Relaxed structures from a DFT study of interstitial H next to interstitial O in Ga2O3 (C2/m)

They can include metastable forms and reference structures, such as a clean host or a free molecule. Learned potentials proposed many of the starting structures, and made any amorphous part.

A periodic cell (Ga68HO103, charge +2, net moment 1 μB), relaxed in HSE06:
172
Lattice="-3.3664 -4.563 -11.2802 -1.3865 -12.168 5.6401 -10.8923 6.084 -5.6401" pbc="T T T"
Ga -13.563 1.507 -15.28
O -13.101 -4.578 -13.473
O -13.104 -1.523 -13.48
O -13.094 1.547 -13.509
Ga -10.182 -3.033 -12.962
Ga -10.176 0.017 -12.978
O -9.259 -4.575 -12.598
O -9.233 -1.514 -12.62
Ga -13.485 -3.034 -12.353
Ga -13.443 0.035 -12.369
Ga -13.507 -6.112 -12.338
O -11.546 0.039 -11.699
O -11.527 -6.16 -11.648
O -5.43 -4.568 -11.635
O -11.538 -3.027 -11.608
O -13.603 -7.614 -10.902
O -7.478 -6.084 -10.915
O -13.608 -4.622 -10.938
O -7.504 -3.063 -10.901
O -13.568 -1.558 -10.889
Ga -11.638 -4.632 -10.569
Ga -11.676 -1.349 -10.365
Ga -11.674 -7.747 -10.298
Ga -11.704 -10.695 -10.244
Ga -5.575 -6.087 -10.231
Ga -5.613 -3.058 -10.223
Ga -11.712 1.594 -10.234
O -9.806 -7.611 -9.891
O -3.658 -6.097 -9.903
O -9.873 -4.589 -9.853
O -9.831 -1.52 -9.886
O -9.802 1.539 -9.922
Ga -8.794 -9.138 -9.621
Ga -8.799 -6.095 -9.616
Ga -8.837 -3.051 -9.609
Ga -8.82 0.015 -9.615
O -12.059 -12.19 -9.088
O -12.037 -9.18 -9.081
O -5.911 -7.607 -9.08
O -5.921 -4.574 -9.064
O -5.923 -1.531 -9.07
O -12.031 0.055 -9.096
O -12.062 3.085 -9.075
O -12.152 -6.335 -8.92
O -12.269 -3.871 -8.867
H -13.052 -6.637 -8.678
O -12.059 -2.6 -8.709
O -8.327 0.026 -7.853
O -8.361 -12.174 -7.839
O -8.334 -9.128 -7.848
O -8.349 -6.08 -7.846
O -8.361 -3.029 -7.844
Ga -5.49 -13.698 -7.27
Ga -5.479 -10.643 -7.293
Ga -11.567 -9.12 -7.31
Ga -5.453 -7.596 -7.309
Ga -5.412 -4.552 -7.306
Ga -5.442 -1.523 -7.306
Ga -11.601 0.044 -7.31
Ga -11.591 3.065 -7.298
Ga -11.5 -6.068 -7.142
O -4.497 -12.175 -7.022
O -10.591 -10.639 -7.013
O -4.478 -9.127 -7.01
O -10.561 -7.612 -6.986
O -4.447 -6.085 -7.01
O -10.537 -4.534 -6.986
O -4.423 -3.025 -7.034
O -10.601 1.548 -7.017
O -10.601 4.578 -7.006
O -10.524 -1.417 -6.945
Ga -11.404 -2.962 -6.802
Ga -8.701 -13.69 -6.68
Ga -8.684 -10.645 -6.688
Ga -8.651 -7.614 -6.682
Ga -8.608 -4.561 -6.68
Ga -2.518 -3.014 -6.713
Ga -8.617 -1.483 -6.686
Ga -8.689 1.537 -6.687
O -6.83 -13.708 -5.985
O -6.81 -10.652 -5.998
O -12.927 -9.091 -6.023
O -6.785 -7.596 -6.005
O -12.93 -6.053 -5.98
O -6.76 -4.549 -6.01
O -6.776 -1.527 -6.003
O -6.796 1.521 -5.998
O -8.87 -12.174 -5.271
O -8.841 -9.123 -5.276
O -8.831 -6.073 -5.277
O -2.691 -4.553 -5.295
O -8.846 -3.04 -5.273
O -2.702 -1.5 -5.305
O -8.827 0.01 -5.264
O -8.851 3.039 -5.282
Ga -6.998 -12.174 -4.585
Ga -6.965 -9.13 -4.589
Ga -13.092 -7.574 -4.585
Ga -6.942 -6.091 -4.589
Ga -6.934 -3.048 -4.601
Ga -6.954 0.005 -4.592
Ga -6.96 3.028 -4.611
O -5.077 -15.242 -4.282
O -5.076 -12.181 -4.304
O -5.041 -9.124 -4.294
O -11.179 -7.584 -4.276
O -5.027 -6.079 -4.28
O -11.178 -4.546 -4.282
O -5.024 -3.044 -4.279
O -11.181 -1.555 -4.27
O -5.048 -0.006 -4.259
O -11.179 1.502 -4.261
Ga -4.13 -13.719 -4.028
Ga -4.104 -10.662 -3.998
Ga -10.19 -9.111 -3.987
Ga -4.063 -7.602 -3.979
Ga -10.176 -6.072 -3.98
Ga -4.032 -4.562 -3.988
Ga -4.043 -1.52 -3.991
Ga -10.188 -0.02 -3.987
Ga -10.193 3.028 -3.987
Ga -10.149 -3.052 -3.933
O -7.293 -10.648 -3.434
O -7.285 -7.606 -3.438
O -7.289 -4.564 -3.446
O -7.297 -1.533 -3.447
O -7.303 1.518 -3.43
O -3.544 -13.624 -2.27
O -3.657 -10.651 -2.213
O -9.733 -9.118 -2.212
O -3.602 -7.624 -2.203
O -9.731 -6.081 -2.209
O -3.58 -4.574 -2.211
O -9.722 -3.054 -2.17
O -3.624 -1.523 -2.205
O -3.639 1.512 -2.189
Ga -6.848 -10.65 -1.66
Ga -6.84 -7.611 -1.662
Ga -6.82 -4.589 -1.679
Ga -6.798 -1.558 -1.701
O -5.856 -12.169 -1.371
O -5.863 -9.131 -1.363
O -5.838 -6.1 -1.376
O -11.998 -4.557 -1.367
O -5.842 -3.07 -1.362
Ga -10.075 -7.608 -1.057
Ga -3.923 -3.057 -1.053
Ga -3.963 -12.146 -1.022
Ga -3.966 -9.125 -1.039
Ga -3.927 -6.091 -1.047
Ga -10.091 -4.591 -1.042
Ga -3.948 -0.012 -1.039
O -8.186 -7.609 -0.369
O -2.039 -6.098 -0.365
O -8.174 -4.594 -0.383
O -2.045 -3.038 -0.365
O -2.067 -9.131 -0.269
O -4.108 -10.645 0.372
O -4.101 -7.611 0.368
O -10.236 -6.085 0.352
O -4.091 -4.567 0.359
Ga -2.2 -4.562 1.041
Ga -2.239 -10.64 1.115
Ga -2.242 -7.599 1.106
O -6.441 -9.128 1.382
O -6.426 -6.089 1.367
Ga -5.457 -10.647 1.669
Ga -5.446 -7.611 1.664
O -2.563 -12.162 2.229
O -2.59 -9.125 2.247
O -2.553 -6.074 2.211
Ga -2.096 -12.164 4.004

A periodic cell (Ga68HO103, charge +1), relaxed in HSE06:
172
Lattice="-3.3664 -4.563 -11.2802 -1.3865 -12.168 5.6401 -10.8923 6.084 -5.6401" pbc="T T T"
Ga -13.562 1.477 -15.254
O -13.094 -4.579 -13.471
O -13.097 -1.565 -13.49
O -13.128 1.43 -13.476
Ga -10.202 -3.038 -12.953
Ga -10.215 0.002 -12.934
O -9.224 -4.562 -12.646
O -9.227 -1.518 -12.647
Ga -13.438 -6.092 -12.335
Ga -13.452 -3.06 -12.327
Ga -13.448 -0.066 -12.331
O -5.447 -4.59 -11.657
O -11.551 -3.049 -11.655
O -11.529 -6.095 -11.613
O -11.558 -0.008 -11.633
O -13.582 -7.593 -10.943
O -7.472 -6.096 -10.932
O -13.591 -4.599 -10.873
O -7.489 -3.045 -10.913
O -13.605 -1.54 -10.914
Ga -11.63 -7.677 -10.341
Ga -11.683 -4.499 -10.295
Ga -11.712 -10.667 -10.229
Ga -5.575 -6.108 -10.245
Ga -5.646 -3.087 -10.233
Ga -11.718 -1.499 -10.22
Ga -11.707 1.524 -10.222
O -9.779 -7.6 -9.902
O -3.665 -6.119 -9.914
O -9.807 -4.573 -9.892
O -9.808 -1.517 -9.909
O -9.802 1.53 -9.914
Ga -8.798 -9.133 -9.617
Ga -8.785 -6.08 -9.619
Ga -8.828 -3.038 -9.612
Ga -8.823 0.005 -9.617
O -12.06 -12.171 -9.069
O -12.006 -9.108 -9.106
O -5.92 -7.624 -9.079
O -5.951 -4.607 -9.073
O -12.033 -3.035 -9.078
O -5.884 -1.542 -9.079
O -12.05 0.013 -9.064
O -12.054 3.061 -9.086
O -11.983 -6.058 -9.009
H -12.933 -6.315 -8.822
O -13.915 -6.948 -7.873
O -8.334 -3.032 -7.851
O -8.36 -12.165 -7.841
O -8.35 -9.13 -7.843
O -8.36 -6.084 -7.84
O -8.347 0.006 -7.85
Ga -5.462 -10.664 -7.294
Ga -11.605 -9.123 -7.317
Ga -5.457 -7.633 -7.306
Ga -5.463 -4.603 -7.309
Ga -11.596 -3.015 -7.296
Ga -5.423 -1.537 -7.305
Ga -11.583 0.015 -7.29
Ga -11.591 3.056 -7.305
Ga -11.499 -6.064 -7.119
O -4.466 -12.184 -6.988
O -10.617 -10.641 -7.013
O -4.465 -9.149 -7.003
O -10.59 -7.62 -6.996
O -4.47 -6.117 -7.006
O -10.57 -4.518 -6.999
O -4.478 -3.085 -7.004
O -10.593 -1.505 -7.011
O -10.598 1.538 -7.016
O -10.6 4.574 -7.004
Ga -8.702 -13.682 -6.682
Ga -8.699 -10.645 -6.686
Ga -8.669 -7.614 -6.682
Ga -8.657 -4.548 -6.688
Ga -8.676 -1.512 -6.692
Ga -8.681 1.524 -6.691
Ga -2.587 -3.174 -6.618
O -6.805 -13.689 -6.005
O -6.807 -10.655 -6.001
O -12.962 -9.114 -6.031
O -6.797 -7.615 -6.005
O -6.795 -4.574 -6.006
O -6.774 -1.513 -6.014
O -6.786 1.518 -6.009
O -12.859 -5.981 -5.873
O -2.702 -1.498 -5.35
O -8.864 -12.172 -5.272
O -8.85 -9.132 -5.274
O -8.854 -6.086 -5.281
O -8.825 -3.027 -5.285
O -8.84 0.002 -5.279
O -8.845 3.037 -5.277
O -2.714 -4.584 -5.249
Ga -6.99 -12.17 -4.593
Ga -6.964 -9.132 -4.591
Ga -13.096 -7.577 -4.58
Ga -6.961 -6.09 -4.599
Ga -6.943 -3.034 -4.607
Ga -6.947 0.001 -4.608
Ga -6.959 3.042 -4.594
O -5.132 -15.339 -4.402
Ga -4.229 -13.778 -4.298
O -5.063 -12.173 -4.267
O -5.049 -9.131 -4.273
O -11.181 -7.598 -4.267
O -5.051 -6.087 -4.274
O -5.03 -3.037 -4.285
O -11.168 -1.522 -4.255
O -5.026 0.005 -4.293
O -11.181 1.502 -4.267
O -11.149 -4.547 -4.23
Ga -10.194 -9.121 -3.979
Ga -4.066 -7.607 -3.979
Ga -10.18 -6.085 -3.969
Ga -4.074 -4.569 -3.965
Ga -10.157 -3.029 -3.983
Ga -4.039 -1.516 -4.009
Ga -10.178 -0.005 -3.977
Ga -10.193 3.018 -3.985
Ga -4.072 -10.648 -3.945
O -7.291 -4.559 -3.454
O -7.293 -10.653 -3.431
O -7.302 -7.606 -3.438
O -7.286 -1.517 -3.442
O -7.286 1.516 -3.444
O -3.731 -14.202 -2.547
O -3.593 -10.535 -2.178
O -9.733 -9.122 -2.205
O -3.588 -7.561 -2.212
O -9.719 -6.096 -2.2
O -3.603 -4.553 -2.202
O -9.699 -3.037 -2.207
O -3.609 -1.525 -2.229
O -3.611 1.528 -2.191
Ga -6.826 -10.649 -1.659
Ga -6.849 -7.605 -1.661
Ga -6.819 -4.57 -1.69
Ga -6.831 -1.523 -1.671
O -5.809 -12.174 -1.404
O -5.854 -9.117 -1.362
O -5.851 -6.089 -1.378
O -11.983 -4.543 -1.383
O -5.854 -3.045 -1.37
Ga -10.062 -4.575 -1.086
Ga -3.935 -3.036 -1.052
Ga -3.943 -0.013 -1.066
Ga -3.933 -9.046 -1.037
Ga -10.076 -7.612 -1.039
Ga -3.937 -6.062 -1.041
Ga -3.954 -12.008 -0.924
O -8.187 -7.603 -0.357
O -2.038 -6.074 -0.358
O -8.171 -4.571 -0.395
O -2.046 -3.045 -0.372
O -2.031 -9.09 -0.35
O -4.097 -10.604 0.406
O -4.098 -7.587 0.363
O -10.234 -6.072 0.37
O -4.097 -4.565 0.362
Ga -2.187 -7.59 1.037
Ga -2.203 -4.573 1.046
Ga -2.171 -10.62 1.101
O -6.437 -9.114 1.377
O -6.431 -6.081 1.365
Ga -5.461 -10.631 1.684
Ga -5.442 -7.598 1.662
O -2.565 -12.157 2.241
O -2.556 -9.104 2.202
O -2.542 -6.092 2.21
Ga -2.091 -12.159 4.01
Ga -2.113 -9.121 3.964

A periodic cell (Ga68HO103, charge -1), relaxed in HSE06:
172
Lattice="-3.3664 -4.563 -11.2802 -1.3865 -12.168 5.6401 -10.8923 6.084 -5.6401" pbc="T T T"
Ga -13.605 1.54 -15.264
O -13.085 -4.571 -13.477
O -13.07 -1.543 -13.51
O -13.072 1.548 -13.504
Ga -10.192 -3.062 -12.941
Ga -10.202 -0.01 -12.947
O -9.223 -1.527 -12.656
O -9.183 -4.572 -12.643
Ga -13.384 0.001 -12.356
Ga -13.423 -6.081 -12.323
Ga -13.445 -3.031 -12.333
O -11.52 -6.078 -11.651
O -5.416 -4.473 -11.715
O -11.541 -3.045 -11.652
O -11.544 -0.002 -11.651
O -13.57 -7.569 -10.92
O -13.588 -4.564 -10.909
O -7.461 -3.003 -10.936
O -13.571 -1.549 -10.899
O -7.427 -6.081 -10.793
Ga -5.483 -2.949 -10.339
Ga -11.726 -10.653 -10.23
Ga -11.713 -7.613 -10.243
Ga -11.72 -4.547 -10.244
Ga -11.707 -1.524 -10.236
Ga -11.726 1.531 -10.223
O -9.812 -7.647 -9.946
Ga -5.657 -6.084 -9.919
O -3.681 -6.082 -9.903
O -9.811 -4.517 -9.949
O -9.792 -1.515 -9.908
O -9.81 1.516 -9.915
Ga -8.929 -6.082 -9.68
Ga -8.787 -9.144 -9.626
Ga -8.782 -3.025 -9.629
Ga -8.804 0.007 -9.632
O -5.63 -7.844 -9.151
O -5.634 -4.322 -9.155
O -12.051 -12.175 -9.075
O -12.067 -9.128 -9.082
O -12.001 -6.08 -9.076
O -12.05 -3.036 -9.072
O -5.879 -1.464 -9.106
O -12.046 -0.002 -9.082
O -12.045 3.054 -9.077
O -6.466 -6.084 -7.954
O -8.37 -12.162 -7.858
H -7.449 -6.085 -7.862
O -8.341 0.004 -7.859
O -8.377 -9.104 -7.837
O -8.798 -6.083 -7.816
O -8.366 -3.065 -7.84
Ga -5.437 -10.623 -7.319
Ga -11.641 -9.154 -7.305
Ga -5.455 -7.552 -7.294
Ga -11.578 -6.08 -7.291
Ga -5.456 -4.618 -7.298
Ga -11.623 -3.007 -7.297
Ga -5.437 -1.542 -7.33
Ga -11.568 0.011 -7.317
Ga -11.594 3.053 -7.302
O -10.582 1.529 -7.054
O -4.446 -12.153 -7.017
O -10.615 -10.651 -7.018
O -4.462 -9.114 -6.965
O -4.469 -3.054 -6.969
O -10.593 -1.512 -7.018
O -10.6 4.57 -7.014
O -10.682 -7.645 -6.947
O -4.324 -6.084 -6.904
O -10.674 -4.52 -6.94
Ga -8.697 -13.681 -6.699
Ga -8.695 -10.649 -6.693
Ga -2.57 -3.048 -6.679
Ga -8.671 -1.516 -6.699
Ga -8.685 1.521 -6.682
Ga -8.783 -7.653 -6.603
Ga -8.775 -4.515 -6.601
O -6.782 -13.642 -6.041
O -6.799 -10.642 -6.022
O -12.958 -9.13 -5.996
O -12.942 -6.077 -6.002
O -6.786 -1.528 -6.025
O -6.794 1.518 -6.01
O -6.843 -7.654 -5.944
O -6.835 -4.517 -5.939
O -8.853 -12.154 -5.291
O -8.889 -9.147 -5.262
O -2.691 -4.543 -5.256
O -8.873 -3.026 -5.26
O -2.716 -1.511 -5.267
O -8.815 -0.028 -5.294
O -8.857 3.039 -5.272
O -8.879 -6.083 -5.248
Ga -6.943 -12.125 -4.609
Ga -6.958 -9.1 -4.594
Ga -13.105 -7.604 -4.602
Ga -6.975 -6.08 -4.577
Ga -6.948 -3.057 -4.593
Ga -6.936 -0.015 -4.615
Ga -6.976 3.034 -4.588
O -4.945 -15.133 -4.358
O -11.086 1.445 -4.361
O -5.023 -12.137 -4.276
O -5.062 -6.089 -4.25
O -11.174 -1.54 -4.268
O -5.034 -0.01 -4.274
O -5.045 -9.112 -4.247
O -11.195 -7.608 -4.244
O -11.192 -4.573 -4.245
O -5.04 -3.041 -4.241
Ga -4.006 -13.637 -3.969
Ga -4.045 -10.619 -3.978
Ga -10.221 -9.133 -3.956
Ga -4.044 -7.595 -3.996
Ga -4.059 -4.572 -3.998
Ga -10.205 -3.057 -3.958
Ga -4.046 -1.527 -3.959
Ga -10.137 -0.048 -3.978
Ga -10.242 3.024 -3.987
Ga -10.213 -6.093 -3.941
O -7.297 -10.621 -3.446
O -7.329 -7.598 -3.411
O -7.308 -4.56 -3.402
O -7.282 -1.528 -3.441
O -7.276 1.498 -3.44
O -3.59 -13.675 -2.189
O -3.591 -10.641 -2.202
O -9.731 -9.125 -2.195
O -3.602 -7.611 -2.211
O -9.728 -6.092 -2.185
O -3.615 -4.591 -2.222
O -9.725 -3.046 -2.194
O -3.608 -1.522 -2.176
O -3.617 1.544 -2.225
Ga -6.841 -10.652 -1.671
Ga -6.808 -1.526 -1.67
Ga -6.856 -7.608 -1.65
Ga -6.823 -4.559 -1.64
O -5.852 -12.17 -1.378
O -5.86 -9.128 -1.37
O -5.862 -6.095 -1.355
O -11.966 -4.557 -1.409
O -5.821 -3.041 -1.348
Ga -3.949 -6.095 -1.058
Ga -3.943 -12.162 -1.037
Ga -3.949 -9.122 -1.049
Ga -10.085 -7.609 -1.023
Ga -10.071 -4.57 -1.036
Ga -3.887 -3.069 -1.04
Ga -3.885 0.021 -1.037
O -2.063 -9.114 -0.356
O -2.033 -6.124 -0.394
O -8.185 -4.57 -0.36
O -2.052 -3.124 -0.429
O -8.191 -7.61 -0.349
O -4.098 -4.6 0.349
O -4.106 -10.644 0.358
O -4.108 -7.613 0.358
O -10.245 -6.089 0.369
Ga -2.121 -4.654 0.946
Ga -2.211 -10.659 1.041
Ga -2.206 -7.634 1.048
O -6.444 -9.127 1.358
O -6.441 -6.085 1.379
Ga -5.454 -10.644 1.649
Ga -5.456 -7.608 1.647
O -2.548 -12.172 2.194
O -2.545 -9.144 2.201
O -2.524 -6.132 2.187
Ga -2.086 -12.162 3.97
Ga -2.053 -9.114 3.964

A periodic cell (Ga68HO103, charge +2, net moment 1 μB), relaxed in DD-r2SCAN (26.5% exact exchange):
172
Lattice="-3.3153 -4.5262 -11.2031 -1.3831 -12.0698 5.6015 -10.7797 6.0349 -5.6015" pbc="T T T"
Ga -13.403 1.493 -15.176
O -12.945 -4.54 -13.378
O -12.945 -1.511 -13.386
O -12.938 1.535 -13.417
Ga -10.076 -3.009 -12.865
Ga -10.062 0.018 -12.889
O -9.149 -4.537 -12.514
O -9.125 -1.502 -12.535
Ga -13.352 -6.063 -12.252
Ga -13.329 -3.009 -12.262
Ga -13.291 0.035 -12.283
O -11.397 -6.111 -11.567
O -5.356 -4.531 -11.554
O -11.413 0.041 -11.614
O -11.41 -3.008 -11.511
O -13.461 -4.587 -10.855
O -13.456 -7.548 -10.825
O -7.389 -6.035 -10.845
O -7.417 -3.038 -10.832
O -13.424 -1.542 -10.818
Ga -11.517 -4.608 -10.469
Ga -11.547 -1.339 -10.292
Ga -11.577 -10.606 -10.175
Ga -11.543 -7.684 -10.236
Ga -5.506 -6.039 -10.163
Ga -5.544 -3.033 -10.156
Ga -11.584 1.582 -10.167
O -9.693 1.529 -9.853
O -9.695 -7.547 -9.823
O -3.608 -6.05 -9.832
O -9.762 -4.55 -9.778
O -9.718 -1.505 -9.815
Ga -8.687 -9.062 -9.556
Ga -8.691 -6.044 -9.55
Ga -8.73 -3.024 -9.542
Ga -8.713 0.017 -9.548
O -11.938 -12.088 -9.025
O -11.915 -9.097 -9.021
O -5.847 -7.546 -9.017
O -5.858 -4.538 -9.003
O -5.86 -1.519 -9.009
O -11.908 0.06 -9.035
O -11.939 3.061 -9.014
O -11.996 -6.243 -8.886
O -12.146 -3.811 -8.791
H -12.909 -6.492 -8.67
O -11.936 -2.547 -8.648
O -8.262 -12.075 -7.787
O -8.233 -9.053 -7.796
O -8.246 -6.03 -7.793
O -8.257 -3.001 -7.791
O -8.222 0.029 -7.799
Ga -11.452 -9.044 -7.262
Ga -5.392 -7.536 -7.259
Ga -5.353 -4.516 -7.257
Ga -5.383 -1.51 -7.258
Ga -11.483 0.048 -7.262
Ga -5.43 -13.585 -7.224
Ga -5.418 -10.556 -7.245
Ga -11.473 3.043 -7.25
Ga -11.376 -6.013 -7.097
O -4.438 -12.075 -6.977
O -10.477 -10.55 -6.97
O -4.418 -9.054 -6.963
O -10.449 -7.548 -6.951
O -4.39 -6.037 -6.965
O -4.369 -3.001 -6.989
O -10.486 1.539 -6.971
O -10.486 4.544 -6.962
O -10.419 -4.492 -6.943
O -10.406 -1.398 -6.898
Ga -11.281 -2.933 -6.76
Ga -2.483 -2.989 -6.668
Ga -8.608 -13.579 -6.635
Ga -8.589 -10.558 -6.643
Ga -8.556 -7.551 -6.637
Ga -8.511 -4.522 -6.636
Ga -8.519 -1.467 -6.639
Ga -8.593 1.526 -6.639
O -6.733 -10.565 -5.955
O -12.792 -9.016 -5.979
O -6.707 -7.534 -5.961
O -6.683 -4.511 -5.965
O -6.697 -1.513 -5.957
O -6.718 1.512 -5.951
O -6.753 -13.597 -5.943
O -12.794 -6.002 -5.946
O -2.66 -4.514 -5.264
O -2.669 -1.486 -5.271
O -8.779 -12.074 -5.241
O -8.752 -9.047 -5.245
O -8.742 -6.023 -5.247
O -8.756 -3.013 -5.242
O -8.736 0.013 -5.229
O -8.76 3.017 -5.248
Ga -6.926 -12.075 -4.556
Ga -6.895 -9.053 -4.559
Ga -12.962 -7.513 -4.557
Ga -6.871 -6.04 -4.56
Ga -6.861 -3.021 -4.571
Ga -6.881 0.008 -4.558
Ga -6.888 3.006 -4.577
O -5.024 -15.122 -4.253
O -5.025 -12.085 -4.274
O -4.992 -9.046 -4.265
O -11.066 -4.507 -4.255
O -11.067 -7.521 -4.249
O -4.976 -6.025 -4.25
O -4.971 -3.017 -4.246
O -11.069 -1.543 -4.239
O -4.994 -0.003 -4.227
O -11.067 1.49 -4.228
Ga -4.082 -13.611 -3.998
Ga -4.065 -10.574 -3.974
Ga -10.082 -9.036 -3.959
Ga -4.016 -7.537 -3.953
Ga -10.068 -6.022 -3.954
Ga -3.981 -4.522 -3.961
Ga -3.992 -1.506 -3.963
Ga -10.079 -0.019 -3.957
Ga -10.084 3.003 -3.957
Ga -10.039 -3.027 -3.905
O -7.226 -10.561 -3.412
O -7.22 -7.542 -3.415
O -7.225 -4.525 -3.424
O -7.231 -1.518 -3.422
O -7.236 1.508 -3.402
O -3.506 -13.516 -2.253
O -3.613 -10.569 -2.205
O -9.629 -9.043 -2.198
O -3.56 -7.561 -2.191
O -9.628 -6.031 -2.195
O -3.534 -4.536 -2.197
O -9.619 -3.03 -2.155
O -3.577 -1.51 -2.19
O -3.591 1.501 -2.177
Ga -6.778 -7.549 -1.652
Ga -6.758 -4.552 -1.671
Ga -6.738 -1.544 -1.689
Ga -6.787 -10.563 -1.649
O -5.798 -12.07 -1.365
O -5.803 -9.057 -1.358
O -5.779 -6.05 -1.371
O -11.88 -4.518 -1.361
O -5.782 -3.045 -1.357
Ga -3.923 -12.049 -1.018
Ga -3.922 -9.052 -1.036
Ga -9.976 -7.546 -1.049
Ga -3.887 -6.042 -1.04
Ga -9.992 -4.555 -1.035
Ga -3.883 -3.031 -1.046
Ga -3.908 -0.01 -1.033
O -8.105 -7.547 -0.363
O -2.015 -6.05 -0.36
O -8.094 -4.558 -0.38
O -2.021 -3.013 -0.359
O -2.045 -9.056 -0.274
O -10.142 -6.034 0.346
O -4.071 -10.558 0.363
O -4.064 -7.548 0.361
O -4.054 -4.53 0.351
Ga -2.182 -4.524 1.033
Ga -2.219 -10.553 1.101
Ga -2.223 -7.535 1.094
O -6.384 -9.052 1.375
O -6.37 -6.037 1.36
Ga -5.402 -10.559 1.656
Ga -5.392 -7.547 1.651
O -2.547 -12.062 2.209
O -2.574 -9.049 2.227
O -2.54 -6.024 2.195
Ga -2.088 -12.064 3.974

A periodic cell (Ga68HO103, charge +1), relaxed in DD-r2SCAN (26.5% exact exchange):
172
Lattice="-3.3153 -4.5262 -11.2031 -1.3831 -12.0698 5.6015 -10.7797 6.0349 -5.6015" pbc="T T T"
Ga -13.402 1.465 -15.146
O -12.938 -4.54 -13.378
O -12.942 -1.551 -13.396
O -12.973 1.416 -13.381
Ga -10.088 -3.012 -12.864
Ga -10.102 0.003 -12.844
O -9.113 -4.525 -12.562
O -9.115 -1.504 -12.562
Ga -13.286 -6.041 -12.247
Ga -13.301 -3.035 -12.239
Ga -13.299 -0.065 -12.242
O -5.374 -4.553 -11.574
O -11.418 -3.022 -11.57
O -11.397 -6.044 -11.531
O -11.426 -0.007 -11.547
O -13.434 -7.529 -10.862
O -7.384 -6.047 -10.861
O -13.445 -4.561 -10.801
O -7.402 -3.019 -10.842
O -13.46 -1.528 -10.84
Ga -11.505 -7.611 -10.265
Ga -11.585 -10.579 -10.158
Ga -5.505 -6.058 -10.176
Ga -11.553 -4.461 -10.223
Ga -5.577 -3.062 -10.163
Ga -11.581 1.512 -10.151
Ga -11.59 -1.486 -10.149
O -9.67 -7.537 -9.83
O -3.615 -6.069 -9.842
O -9.695 -4.535 -9.821
O -9.699 -1.504 -9.837
O -9.695 1.519 -9.842
Ga -8.678 -6.03 -9.55
Ga -8.692 -9.058 -9.549
Ga -8.721 -3.012 -9.544
Ga -8.719 0.006 -9.55
O -11.938 -12.071 -9.006
O -11.886 -9.032 -9.04
O -5.857 -7.561 -9.015
O -11.852 -6.002 -8.951
O -5.889 -4.569 -9.011
O -11.909 -3.01 -9.015
O -5.819 -1.529 -9.015
O -11.927 0.013 -8.999
O -11.934 3.037 -9.023
H -12.796 -6.258 -8.773
O -8.258 -12.066 -7.786
O -8.249 -9.055 -7.787
O -13.76 -6.903 -7.819
O -8.26 -6.034 -7.783
O -8.233 -3.006 -7.795
O -8.247 0.008 -7.795
Ga -11.488 -9.049 -7.265
Ga -5.399 -7.571 -7.254
Ga -5.407 -4.568 -7.259
Ga -5.362 -1.525 -7.254
Ga -11.474 3.032 -7.255
Ga -5.402 -10.577 -7.242
Ga -11.478 -2.99 -7.245
Ga -11.465 0.016 -7.238
Ga -11.382 -6.013 -7.074
O -10.503 -10.555 -6.965
O -4.408 -9.075 -6.954
O -4.415 -6.068 -6.958
O -10.456 -4.48 -6.951
O -4.426 -3.064 -6.954
O -10.478 -1.492 -6.963
O -10.483 1.527 -6.969
O -10.485 4.538 -6.959
O -4.409 -12.085 -6.939
O -10.477 -7.557 -6.949
Ga -8.607 -13.571 -6.634
Ga -8.604 -10.559 -6.638
Ga -8.575 -7.551 -6.634
Ga -8.563 -4.51 -6.639
Ga -2.553 -3.149 -6.571
Ga -8.58 -1.498 -6.643
Ga -8.586 1.513 -6.643
O -6.727 -13.577 -5.958
O -6.73 -10.568 -5.954
O -12.829 -9.039 -5.986
O -6.721 -7.553 -5.958
O -6.719 -4.537 -5.958
O -6.696 -1.499 -5.968
O -6.707 1.506 -5.963
O -12.727 -5.931 -5.834
O -2.669 -1.486 -5.319
O -8.773 -12.073 -5.238
O -8.761 -9.058 -5.24
O -8.765 -6.036 -5.246
O -2.683 -4.549 -5.214
O -8.735 -3.001 -5.249
O -8.749 0.003 -5.245
O -8.754 3.014 -5.242
Ga -6.918 -12.07 -4.559
Ga -6.892 -9.057 -4.558
Ga -6.89 -6.041 -4.566
Ga -6.87 -3.009 -4.574
Ga -6.874 0.002 -4.576
Ga -6.886 3.019 -4.562
Ga -12.966 -7.516 -4.55
O -5.078 -15.218 -4.37
Ga -4.183 -13.667 -4.267
O -4.976 -3.012 -4.251
O -4.971 0.006 -4.261
O -5.009 -12.073 -4.232
O -4.997 -9.055 -4.238
O -11.071 -7.536 -4.235
O -4.998 -6.038 -4.239
O -11.039 -4.509 -4.195
O -11.057 -1.509 -4.219
O -11.07 1.491 -4.233
Ga -10.049 -3.003 -3.952
Ga -3.987 -1.503 -3.981
Ga -10.085 2.995 -3.955
Ga -4.022 -10.56 -3.918
Ga -10.086 -9.046 -3.949
Ga -4.016 -7.545 -3.949
Ga -10.073 -6.034 -3.939
Ga -4.024 -4.533 -3.935
Ga -10.069 -0.004 -3.947
O -7.226 -10.566 -3.404
O -7.236 -7.545 -3.412
O -7.224 -4.521 -3.427
O -7.218 -1.504 -3.418
O -7.219 1.505 -3.42
O -3.701 -14.095 -2.527
O -3.542 -10.451 -2.165
O -9.629 -9.048 -2.189
O -3.541 -7.502 -2.195
O -9.616 -6.046 -2.183
O -3.556 -4.516 -2.185
O -9.597 -3.012 -2.188
O -3.564 -1.513 -2.214
O -3.564 1.517 -2.176
Ga -6.757 -4.534 -1.676
Ga -6.768 -1.51 -1.659
Ga -6.762 -10.564 -1.646
Ga -6.786 -7.545 -1.648
O -5.745 -12.077 -1.398
O -5.792 -9.044 -1.355
O -5.79 -6.04 -1.369
O -11.865 -4.504 -1.373
O -5.795 -3.02 -1.362
Ga -9.963 -4.538 -1.074
Ga -3.902 -0.012 -1.058
Ga -3.891 -8.975 -1.026
Ga -9.977 -7.55 -1.029
Ga -3.896 -6.013 -1.031
Ga -3.895 -3.012 -1.043
Ga -3.907 -11.913 -0.92
O -8.09 -4.534 -0.386
O -2.023 -3.02 -0.364
O -2.008 -9.016 -0.341
O -8.106 -7.541 -0.349
O -2.015 -6.024 -0.35
O -4.061 -10.516 0.399
O -4.061 -7.524 0.359
O -10.14 -6.021 0.366
O -4.061 -4.527 0.358
Ga -2.17 -7.527 1.032
Ga -2.185 -4.534 1.04
Ga -2.154 -10.531 1.094
O -6.379 -9.038 1.371
O -6.374 -6.03 1.361
Ga -5.406 -10.543 1.673
Ga -5.387 -7.535 1.653
O -2.552 -12.057 2.225
O -2.544 -9.028 2.189
O -2.529 -6.041 2.198
Ga -2.105 -9.046 3.937
Ga -2.081 -12.059 3.983
